Relaxed surfaces of CaMoO3 (Pnma)

Miller indices refer to the conventional cell with roughly a = 5.6 Å, b = 7.8 Å, c = 5.5 Å. A slab's termination, or an adsorbate's site, needn't be the most stable one. Unless it was free, the lattice is the bulk crystal's, which may come from another functional.

A (100) slab (8 Ca, 8 Mo and 24 O atoms), relaxed in r2SCAN+U:
40
Lattice="5.4788 0 0 0 7.7275 0 0 0 25.9004" pbc="T T F"
O 1.735 3.986 7.74
O 1.759 7.535 7.791
O 4.994 5.78 8.491
Ca 2.687 1.921 8.635
Mo 0.17 3.916 8.681
Mo 0.185 7.629 8.712
O 0.362 1.906 8.897
Ca 2.78 5.745 9.008
O 3.833 0.311 9.879
O 3.833 3.503 9.854
O 1.006 4.249 10.448
O 1.076 7.354 10.478
Ca 5.386 1.971 11.216
O 3.321 5.753 11.367
Mo 2.749 3.875 11.541
Mo 2.768 7.717 11.546
O 2.205 1.971 11.64
Ca 0.098 5.78 11.894
O 4.383 0.372 12.707
O 4.423 3.481 12.743
O 1.672 4.257 13.198
O 1.663 7.373 13.189
Ca 2.76 1.958 14.016
O 4.952 5.809 14.277
Mo 5.467 0.025 14.391
Mo 5.455 3.868 14.388
O 0.497 1.942 14.581
Ca 2.617 5.805 14.677
O 3.692 0.387 15.438
O 3.692 3.496 15.455
O 1.032 7.383 16.047
O 1.029 4.219 16.074
Ca 5.437 1.963 16.946
O 3.061 5.809 17.007
Mo 2.859 0.086 17.208
Mo 2.848 3.805 17.216
Ca 5.362 5.808 17.33
O 2.18 1.939 17.415
O 4.418 0.173 18.162
O 4.411 3.729 18.17

A (100) slab (8 Ca, 8 Mo and 24 O atoms), relaxed in r2SCAN+U:
40
Lattice="5.4788 0 0 0 7.7275 0 0 0 25.9004" pbc="T T F"
O 1.705 4.021 6.493
O 1.704 7.571 6.497
O 4.959 5.796 7.234
Ca 2.651 1.931 7.329
Mo 0.142 3.935 7.443
Mo 0.139 7.656 7.445
O 0.356 1.933 7.64
Ca 2.732 5.797 7.715
O 3.801 0.35 8.6
O 3.801 3.516 8.601
O 0.979 4.246 9.212
O 0.974 7.357 9.217
Ca 5.371 1.931 9.961
O 3.264 5.798 10.1
Mo 2.738 3.877 10.275
Mo 2.737 7.717 10.276
O 2.232 1.933 10.372
Ca 0.069 5.797 10.644
O 4.424 0.376 11.475
O 4.426 3.489 11.473
O 1.685 4.24 11.929
O 1.686 7.353 11.93
Ca 2.807 1.933 12.76
O 4.972 5.797 13.032
Mo 5.477 0.013 13.129
Mo 5.476 3.853 13.128
O 0.524 1.933 13.304
Ca 2.632 5.795 13.442
O 3.717 0.378 14.19
O 3.714 3.493 14.187
O 1.061 4.212 14.804
O 1.062 7.38 14.803
Ca 5.474 1.933 15.69
O 3.096 5.796 15.764
Mo 2.882 0.072 15.961
Mo 2.881 3.793 15.96
Ca 5.392 5.795 16.074
O 2.222 1.932 16.17
O 4.445 0.157 16.91
O 4.444 3.707 16.908

A (100) slab with H added as an adsorbate (8 Ca, 1 H, 8 Mo and 24 O atoms, net moment 1 μB), relaxed in r2SCAN+U with the first 12 atoms held:
41
Lattice="5.4788 0 0 0 7.7275 0 0 0 25.9004" pbc="T T F"
O 1.705 4.021 6.493
O 1.704 7.571 6.497
O 4.959 5.796 7.234
Ca 2.651 1.931 7.329
Mo 0.142 3.935 7.443
Mo 0.139 7.656 7.445
O 0.356 1.933 7.64
Ca 2.732 5.797 7.715
O 3.801 0.35 8.6
O 3.801 3.516 8.601
O 0.979 4.246 9.212
O 0.974 7.357 9.217
Ca 5.387 1.951 9.975
O 3.267 5.808 10.08
Mo 2.746 3.882 10.272
Mo 2.748 7.723 10.268
O 2.243 1.935 10.38
Ca 0.05 5.781 10.643
O 4.421 0.388 11.477
O 4.436 3.493 11.465
O 1.716 4.27 11.916
O 1.678 7.364 11.953
Ca 2.887 1.964 12.767
O 4.972 5.777 13.025
Mo 0.054 0.036 13.103
Mo 0.045 3.872 13.113
O 0.63 1.993 13.265
Ca 2.679 5.751 13.465
O 3.912 0.419 14.243
O 3.798 3.477 14.245
O 1.126 4.234 14.792
O 1.105 7.449 14.776
Ca 0.05 2.051 15.61
O 3.157 5.815 15.764
Mo 2.817 0.141 15.895
Mo 2.935 3.822 16.012
Ca 5.413 5.797 15.971
O 2.193 2.039 16.353
O 4.529 3.752 16.939
O 4.694 0.25 16.993
H 4.594 0.568 17.895

A (100) slab with H added as an adsorbate (8 Ca, 1 H, 8 Mo and 24 O atoms, net moment 1 μB), relaxed in r2SCAN+U with the first 12 atoms held:
41
Lattice="5.4788 0 0 0 7.7275 0 0 0 25.9004" pbc="T T F"
O 1.705 4.021 6.493
O 1.704 7.571 6.497
O 4.959 5.796 7.234
Ca 2.651 1.931 7.329
Mo 0.142 3.935 7.443
Mo 0.139 7.656 7.445
O 0.356 1.933 7.64
Ca 2.732 5.797 7.715
O 3.801 0.35 8.6
O 3.801 3.516 8.601
O 0.979 4.246 9.212
O 0.974 7.357 9.217
Ca 5.369 1.933 9.963
O 3.267 5.798 10.114
Mo 2.739 3.876 10.282
Mo 2.734 7.721 10.268
O 2.23 1.939 10.352
Ca 0.07 5.792 10.643
O 4.413 0.383 11.474
O 4.429 3.475 11.497
O 1.683 4.23 11.943
O 1.672 7.381 11.914
Ca 2.794 1.926 12.74
O 4.987 5.784 12.993
Mo 5.462 0.016 13.136
Mo 5.471 3.847 13.162
O 0.524 1.932 13.344
Ca 2.655 5.847 13.362
O 3.698 0.413 14.187
O 3.71 3.415 14.232
O 1.029 7.365 14.79
O 1.053 4.173 14.887
O 3.352 5.761 15.553
Ca 5.402 1.868 15.751
Mo 2.92 3.93 15.958
Mo 2.887 7.71 15.96
Ca 0.004 5.891 16.22
O 2.158 1.974 16.585
O 4.505 0.141 17.001
O 4.349 3.671 17.039
H 2.366 1.983 17.527

A (100) slab with H added as an adsorbate (8 Ca, 1 H, 8 Mo and 24 O atoms, net moment 1 μB), relaxed in r2SCAN+U with the first 12 atoms held:
41
Lattice="5.4788 0 0 0 7.7275 0 0 0 25.9004" pbc="T T F"
O 1.705 4.021 6.493
O 1.704 7.571 6.497
O 4.959 5.796 7.234
Ca 2.651 1.931 7.329
Mo 0.142 3.935 7.443
Mo 0.139 7.656 7.445
O 0.356 1.933 7.64
Ca 2.732 5.797 7.715
O 3.801 0.35 8.6
O 3.801 3.516 8.601
O 0.979 4.246 9.212
O 0.974 7.357 9.217
Ca 5.37 1.934 9.969
O 3.263 5.801 10.109
Mo 2.736 3.869 10.269
Mo 2.737 7.723 10.28
O 2.227 1.934 10.371
Ca 0.062 5.795 10.638
O 4.415 0.399 11.511
O 4.404 3.478 11.483
O 1.673 4.237 11.912
O 1.673 7.353 11.916
Ca 2.82 1.964 12.799
O 4.941 5.811 13.002
Mo 0.009 0.021 13.146
Mo 5.466 3.868 13.138
Ca 2.625 5.777 13.332
O 0.538 1.928 13.351
O 3.757 0.414 14.229
O 3.742 3.519 14.241
O 1.188 7.21 14.749
O 1.034 4.277 14.755
Ca 5.301 2.132 15.757
Mo 2.751 0.142 15.926
Mo 2.778 3.918 15.974
O 2.191 1.948 16.067
Ca 0.067 5.801 16.256
O 4.392 0.005 16.809
O 4.48 3.946 16.947
O 2.348 5.864 16.912
H 2.921 5.881 17.69

A (100) slab with H added as an adsorbate (8 Ca, 1 H, 8 Mo and 24 O atoms, net moment 1 μB), relaxed in r2SCAN+U with the first 12 atoms held:
41
Lattice="5.4788 0 0 0 7.7275 0 0 0 25.9004" pbc="T T F"
O 1.705 4.021 6.493
O 1.704 7.571 6.497
O 4.959 5.796 7.234
Ca 2.651 1.931 7.329
Mo 0.142 3.935 7.443
Mo 0.139 7.656 7.445
O 0.356 1.933 7.64
Ca 2.732 5.797 7.715
O 3.801 0.35 8.6
O 3.801 3.516 8.601
O 0.979 4.246 9.212
O 0.974 7.357 9.217
Ca 5.377 1.939 9.982
O 3.259 5.804 10.102
Mo 2.741 3.871 10.277
Mo 2.742 7.726 10.255
O 2.232 1.937 10.369
Ca 0.046 5.787 10.652
O 4.404 0.375 11.471
O 4.427 3.46 11.51
O 1.692 4.273 11.905
O 1.641 7.394 11.92
Ca 2.867 1.906 12.783
O 4.94 5.737 13.023
Mo 0.051 3.835 13.143
Mo 0.016 7.726 13.139
Ca 2.65 5.852 13.304
O 0.628 1.975 13.352
O 3.806 0.266 14.185
O 3.878 3.293 14.287
O 1.299 4.415 14.738
O 1.102 7.369 14.727
Ca 5.394 1.825 15.737
Mo 2.827 3.754 15.919
Mo 2.849 7.715 15.966
O 2.274 1.953 16.107
Ca 0.15 5.83 16.219
O 4.472 3.947 16.803
O 2.417 5.748 16.907
O 4.563 7.71 16.892
H 3.002 5.7 17.675

A (100) slab with H added as an adsorbate (8 Ca, 1 H, 8 Mo and 24 O atoms, net moment 1 μB), relaxed in r2SCAN+U with the first 12 atoms held:
41
Lattice="5.4788 0 0 0 7.7275 0 0 0 25.9004" pbc="T T F"
O 1.705 4.021 6.493
O 1.704 7.571 6.497
O 4.959 5.796 7.234
Ca 2.651 1.931 7.329
Mo 0.142 3.935 7.443
Mo 0.139 7.656 7.445
O 0.356 1.933 7.64
Ca 2.732 5.797 7.715
O 3.801 0.35 8.6
O 3.801 3.516 8.601
O 0.979 4.246 9.212
O 0.974 7.357 9.217
Ca 5.269 1.967 9.957
O 3.23 5.762 10.105
Mo 2.685 0.017 10.277
Mo 2.648 3.88 10.28
O 2.083 1.986 10.429
Ca 0.01 5.819 10.673
O 4.239 0.392 11.428
O 4.243 3.465 11.503
O 1.558 7.401 11.933
O 1.481 4.27 11.983
Ca 2.629 1.944 12.749
O 4.831 5.763 13.081
Mo 5.361 0.046 13.177
Mo 5.321 3.854 13.156
Ca 2.57 5.798 13.219
O 0.447 2.011 13.447
O 3.588 0.443 14.3
O 3.529 3.492 14.269
O 0.86 4.234 14.935
O 0.973 7.364 14.974
H 1.874 6.076 15.377
Ca 5.176 2.002 15.69
O 2.775 5.841 15.716
Mo 2.618 0.351 16.011
Mo 2.568 3.701 15.974
Ca 5.013 5.853 16.027
O 1.822 1.999 16.615
O 4.239 0.186 16.893
O 4.188 3.809 16.872

A (100) slab with H added as an adsorbate (8 Ca, 1 H, 8 Mo and 24 O atoms, net moment 1 μB), relaxed in r2SCAN+U with the first 12 atoms held:
41
Lattice="5.4788 0 0 0 7.7275 0 0 0 25.9004" pbc="T T F"
O 1.705 4.021 6.493
O 1.704 7.571 6.497
O 4.959 5.796 7.234
Ca 2.651 1.931 7.329
Mo 0.142 3.935 7.443
Mo 0.139 7.656 7.445
O 0.356 1.933 7.64
Ca 2.732 5.797 7.715
O 3.801 0.35 8.6
O 3.801 3.516 8.601
O 0.979 4.246 9.212
O 0.974 7.357 9.217
Ca 5.38 1.969 9.973
O 3.271 5.825 10.091
Mo 2.739 0.002 10.263
Mo 2.754 3.888 10.275
O 2.229 1.937 10.383
Ca 0.054 5.752 10.647
O 4.413 3.505 11.419
O 4.438 0.384 11.5
O 1.741 4.267 11.943
O 1.653 7.353 11.936
Ca 2.904 2.039 12.764
O 4.985 5.898 13.034
Mo 0.051 0.051 13.107
Mo 0.051 3.884 13.14
O 0.619 1.887 13.273
Ca 2.662 5.814 13.47
O 3.858 0.42 14.186
O 3.867 3.453 14.345
O 1.117 7.456 14.72
O 1.115 4.223 14.91
Ca 0.058 2.034 15.65
O 3.15 5.897 15.765
Mo 2.967 0.169 15.972
Mo 2.81 3.85 15.976
Ca 5.413 5.888 15.981
O 2.195 1.885 16.384
O 4.576 0.258 16.866
O 4.719 3.789 17.09
H 4.608 3.54 18.011

A (100) slab with H added as an adsorbate (8 Ca, 1 H, 8 Mo and 24 O atoms, net moment 1 μB), relaxed in r2SCAN+U with the first 12 atoms held:
41
Lattice="5.4788 0 0 0 7.7275 0 0 0 25.9004" pbc="T T F"
O 1.705 4.021 6.493
O 1.704 7.571 6.497
O 4.959 5.796 7.234
Ca 2.651 1.931 7.329
Mo 0.142 3.935 7.443
Mo 0.139 7.656 7.445
O 0.356 1.933 7.64
Ca 2.732 5.797 7.715
O 3.801 0.35 8.6
O 3.801 3.516 8.601
O 0.979 4.246 9.212
O 0.974 7.357 9.217
Ca 5.383 1.933 9.973
O 3.269 5.803 10.076
Mo 2.75 3.876 10.277
Mo 2.743 7.712 10.256
O 2.239 1.937 10.374
Ca 0.048 5.788 10.656
O 4.409 0.36 11.467
O 4.447 3.463 11.473
O 1.742 4.288 11.939
O 1.655 7.381 11.933
Ca 2.882 1.893 12.727
O 4.945 5.735 13.041
Mo 0.024 0.009 13.13
Mo 0.083 3.842 13.11
O 0.639 1.964 13.281
Ca 2.639 5.898 13.479
O 3.809 0.301 14.195
O 3.881 3.351 14.276
O 1.176 4.251 14.76
O 1.109 7.439 14.752
Ca 0.137 1.836 15.721
Mo 2.913 3.789 15.805
O 3.125 5.726 15.948
Mo 2.932 0.111 16.033
Ca 5.447 5.911 16.103
O 2.29 2.097 16.474
O 4.657 0.179 16.936
O 4.762 3.683 16.954
H 4.571 3.387 17.851

A (100) slab with H added as an adsorbate (8 Ca, 1 H, 8 Mo and 24 O atoms, net moment 3 μB), relaxed in r2SCAN+U with the first 12 atoms held:
41
Lattice="5.4788 0 0 0 7.7275 0 0 0 25.9004" pbc="T T F"
O 1.705 4.021 6.493
O 1.704 7.571 6.497
O 4.959 5.796 7.234
Ca 2.651 1.931 7.329
Mo 0.142 3.935 7.443
Mo 0.139 7.656 7.445
O 0.356 1.933 7.64
Ca 2.732 5.797 7.715
O 3.801 0.35 8.6
O 3.801 3.516 8.601
O 0.979 4.246 9.212
O 0.974 7.357 9.217
Ca 5.349 1.955 9.935
O 3.254 5.853 10.144
Mo 2.733 0.009 10.252
Mo 2.707 3.877 10.299
O 2.154 1.884 10.442
Ca 0.034 5.812 10.616
O 4.384 0.423 11.493
O 4.409 3.5 11.591
O 1.61 7.357 11.98
O 1.569 4.263 12.065
Ca 2.789 1.907 12.759
Mo 0.002 0.019 13.098
Mo 5.466 3.841 13.116
O 4.91 5.752 13.064
O 0.573 1.981 13.327
Ca 2.629 5.85 13.426
O 3.786 0.35 14.228
O 3.804 3.409 14.292
O 0.954 4.161 14.807
O 1.043 7.428 14.782
Ca 5.42 1.881 15.63
O 3.018 5.827 15.747
Mo 2.706 3.784 15.913
Ca 5.281 5.866 15.921
Mo 2.831 0.112 15.983
O 2.088 1.856 16.389
O 4.445 0.163 16.895
O 4.585 3.705 17.004
H 4.474 3.444 17.923

A (100) slab with H added as an adsorbate (8 Ca, 1 H, 8 Mo and 24 O atoms, net moment 1 μB), relaxed in r2SCAN+U with the first 12 atoms held:
41
Lattice="5.4788 0 0 0 7.7275 0 0 0 25.9004" pbc="T T F"
O 1.705 4.021 6.493
O 1.704 7.571 6.497
O 4.959 5.796 7.234
Ca 2.651 1.931 7.329
Mo 0.142 3.935 7.443
Mo 0.139 7.656 7.445
O 0.356 1.933 7.64
Ca 2.732 5.797 7.715
O 3.801 0.35 8.6
O 3.801 3.516 8.601
O 0.979 4.246 9.212
O 0.974 7.357 9.217
Ca 5.294 1.889 9.953
O 3.185 5.693 10.115
Mo 2.689 3.876 10.291
Mo 2.696 7.722 10.296
O 2.198 2.038 10.388
Ca 0.021 5.82 10.664
O 4.302 3.474 11.436
O 4.344 0.383 11.511
O 1.618 4.287 11.929
O 1.544 7.372 12.035
Ca 2.763 1.914 12.809
O 4.838 5.749 13.021
Mo 5.431 0.013 13.134
Mo 5.413 3.857 13.138
O 0.509 1.988 13.275
Ca 2.557 5.836 13.486
O 3.725 0.349 14.249
O 3.753 3.393 14.314
O 0.962 4.226 14.818
O 0.988 7.434 14.82
Ca 5.384 1.912 15.634
O 3.017 5.845 15.789
Mo 2.677 3.806 15.936
Mo 2.799 0.128 16.021
Ca 5.268 5.873 16.008
O 2.045 1.874 16.396
O 4.408 0.209 16.93
O 4.565 3.715 17.038
H 4.456 3.447 17.954

A (100) slab with H added as an adsorbate (8 Ca, 1 H, 8 Mo and 24 O atoms, net moment 1 μB), relaxed in r2SCAN+U with the first 12 atoms held:
41
Lattice="5.4788 0 0 0 7.7275 0 0 0 25.9004" pbc="T T F"
O 1.705 4.021 6.493
O 1.704 7.571 6.497
O 4.959 5.796 7.234
Ca 2.651 1.931 7.329
Mo 0.142 3.935 7.443
Mo 0.139 7.656 7.445
O 0.356 1.933 7.64
Ca 2.732 5.797 7.715
O 3.801 0.35 8.6
O 3.801 3.516 8.601
O 0.979 4.246 9.212
O 0.974 7.357 9.217
Ca 5.386 1.942 9.975
O 3.26 5.803 10.08
Mo 2.744 3.878 10.276
Mo 2.748 7.72 10.26
O 2.243 1.934 10.383
Ca 0.049 5.781 10.65
O 4.422 0.371 11.461
O 4.435 3.479 11.467
O 1.725 4.273 11.933
O 1.668 7.364 11.938
Ca 2.887 1.955 12.768
O 4.961 5.757 13.037
Mo 0.052 0.021 13.099
Mo 0.039 3.852 13.116
O 0.632 1.98 13.262
Ca 2.666 5.822 13.463
O 3.853 0.355 14.192
O 3.866 3.395 14.307
O 1.126 7.436 14.747
O 1.09 4.22 14.809
Ca 0.04 1.946 15.611
O 3.125 5.858 15.772
Mo 2.799 3.822 15.926
Mo 2.928 0.141 15.97
Ca 5.389 5.875 15.95
O 2.185 1.875 16.364
O 4.548 0.215 16.862
O 4.697 3.734 17.024
H 4.586 3.47 17.94

A (100) slab with H added as an adsorbate (8 Ca, 1 H, 8 Mo and 24 O atoms, net moment 1 μB), relaxed in r2SCAN+U with the first 12 atoms held:
41
Lattice="5.4788 0 0 0 7.7275 0 0 0 25.9004" pbc="T T F"
O 1.705 4.021 6.493
O 1.704 7.571 6.497
O 4.959 5.796 7.234
Ca 2.651 1.931 7.329
Mo 0.142 3.935 7.443
Mo 0.139 7.656 7.445
O 0.356 1.933 7.64
Ca 2.732 5.797 7.715
O 3.801 0.35 8.6
O 3.801 3.516 8.601
O 0.979 4.246 9.212
O 0.974 7.357 9.217
Ca 5.374 1.894 9.967
O 3.282 5.784 10.091
Mo 2.743 3.867 10.269
Mo 2.751 7.702 10.265
O 2.226 1.933 10.38
Ca 0.069 5.828 10.671
O 4.4 0.35 11.443
O 4.441 3.452 11.487
O 1.722 4.287 11.947
O 1.701 7.352 11.934
Ca 2.877 1.832 12.711
Mo 0.062 3.81 13.085
O 4.958 5.705 13.168
Mo 0.032 7.722 13.169
O 0.66 1.964 13.333
Ca 2.636 5.909 13.451
O 3.752 0.348 14.317
O 3.859 3.341 14.304
O 1.163 4.209 14.801
O 1.174 7.429 14.961
Ca 0.088 1.793 15.649
Mo 2.866 3.754 15.807
Ca 5.413 5.819 15.948
O 3.086 5.709 15.955
Mo 2.896 0.077 16.091
O 2.279 1.976 16.417
O 4.734 3.619 16.943
O 4.497 0.104 17.002
H 4.559 3.385 17.858

A (100) slab (8 Ca, 8 Mo and 24 O atoms), relaxed in r2SCAN+U with the first 12 atoms held:
40
Lattice="5.4788 0 0 0 7.7275 0 0 0 25.9004" pbc="T T F"
O 1.705 4.021 6.493
O 1.704 7.571 6.497
O 4.959 5.796 7.234
Ca 2.651 1.931 7.329
Mo 0.142 3.935 7.443
Mo 0.139 7.656 7.445
O 0.356 1.933 7.64
Ca 2.732 5.797 7.715
O 3.801 0.35 8.6
O 3.801 3.516 8.601
O 0.979 4.246 9.212
O 0.974 7.357 9.217
Ca 5.382 1.944 9.975
O 3.257 5.804 10.087
Mo 2.742 3.878 10.272
Mo 2.748 7.721 10.264
O 2.239 1.933 10.376
Ca 0.048 5.784 10.65
O 4.428 0.374 11.463
O 4.436 3.486 11.462
O 1.707 4.259 11.92
O 1.667 7.374 11.949
Ca 2.856 1.958 12.754
O 4.97 5.77 13.02
Mo 0.048 0.026 13.111
Mo 0.03 3.866 13.12
O 0.603 1.989 13.299
Ca 2.67 5.773 13.439
O 3.831 0.385 14.171
O 3.757 3.488 14.201
O 1.115 4.237 14.808
O 1.119 7.43 14.774
Ca 0.066 1.995 15.657
O 3.133 5.834 15.759
Mo 2.943 0.11 15.938
Mo 2.928 3.826 15.968
Ca 5.443 5.824 16.027
O 2.285 1.959 16.185
O 4.518 0.202 16.864
O 4.495 3.76 16.908
